Relaxed structures: In0.5Ga0.5As/AlAs0.6875Sb0.3125 on AlAs(001)

Each layer is strained to the substrate's lattice, and an alloy is one quasirandom cell.

A superlattice of the two layers (Al24As42Ga12In12Sb6), relaxed in r2SCAN:
96
Lattice="8.0115 0 0 0 8.0115 0 0 0 36.0936" pbc="T T T"
Ga 4.025 7.977 0.626
Ga 0.001 4.018 0.681
Ga 3.998 4.026 0.655
In 7.986 7.993 0.686
As 2.008 4.012 2.057
As 5.996 4.079 2.097
As 2.124 8.01 2.13
As 5.882 7.919 2.213
In 2.059 2.033 3.728
In 5.965 2.033 3.718
In 2.039 5.984 3.732
Ga 5.958 5.961 3.672
As 7.886 6.007 5.157
As 0.004 1.988 5.289
As 4.121 5.908 5.291
As 4.015 2.108 5.431
In 7.976 4.041 6.858
Ga 4.052 4.051 6.878
In 4.043 7.973 6.882
In 7.96 7.961 6.873
As 2.107 4.111 8.34
As 5.912 4.013 8.46
As 1.996 7.902 8.463
As 6.003 0.009 8.582
In 2.039 2.039 9.923
Ga 5.964 2.045 9.936
Ga 2.047 5.967 9.917
Ga 5.979 5.983 9.922
As 0.002 5.91 11.277
As 7.903 2.115 11.389
As 4.018 6.008 11.401
As 4.109 1.999 11.518
Ga 7.958 4.052 12.849
Ga 4.05 4.042 12.874
Ga 4.051 7.971 12.896
In 7.981 7.982 12.85
As 1.991 4.016 14.183
As 2.094 0.004 14.325
As 6.01 4.116 14.362
As 5.933 7.901 14.455
In 5.995 2.027 15.93
In 2.022 2.066 15.886
In 2.013 5.958 15.892
Ga 5.993 5.984 15.959
As 0.021 2.038 17.544
As 4.071 5.961 17.485
As 7.942 5.977 17.459
As 3.988 2.048 17.575
Al 0.071 7.993 18.848
Al 3.929 7.99 18.852
Al 4.017 4.027 18.999
Al 7.999 4.028 18.973
As 2.001 7.985 20.346
As 1.998 4.032 20.405
As 6.012 4.018 20.443
Sb 6.005 8.005 20.414
Al 2 1.981 21.783
Al 2.009 6.031 21.84
Al 6.007 2.094 21.941
Al 6.001 5.923 21.97
As 0.046 1.994 23.282
As 3.956 1.995 23.286
As 0.041 6.021 23.311
As 3.964 6.019 23.351
Al 0.012 0.009 24.749
Al 0.105 4 24.681
Al 3.891 3.978 24.717
Al 3.994 0.032 24.783
As 1.984 0.026 26.216
As 6.03 0.043 26.2
As 1.979 3.974 26.216
Sb 6.021 3.984 26.232
Al 1.994 5.995 27.583
Al 1.917 2.011 27.691
Al 6.01 6.136 27.702
Al 6.121 1.898 27.81
As 0.055 2.005 29.3
Sb 3.977 1.989 29.29
Sb 0.04 6.007 29.301
Sb 3.96 6.009 29.292
Al 0.134 0.101 30.827
Al 0.009 3.907 30.875
Al 4.008 3.993 30.948
Al 3.856 8.009 30.938
As 6.022 3.975 32.337
Sb 6.031 0.011 32.363
As 1.999 3.974 32.354
As 1.962 0.023 32.454
Al 1.99 5.969 33.802
Al 2.015 2.034 33.873
Al 5.995 2.104 33.905
Al 6.02 5.889 33.859
As 0.013 5.898 35.236
As 4.008 2.017 35.333
As 8.009 2.105 35.272
As 3.994 5.98 35.255
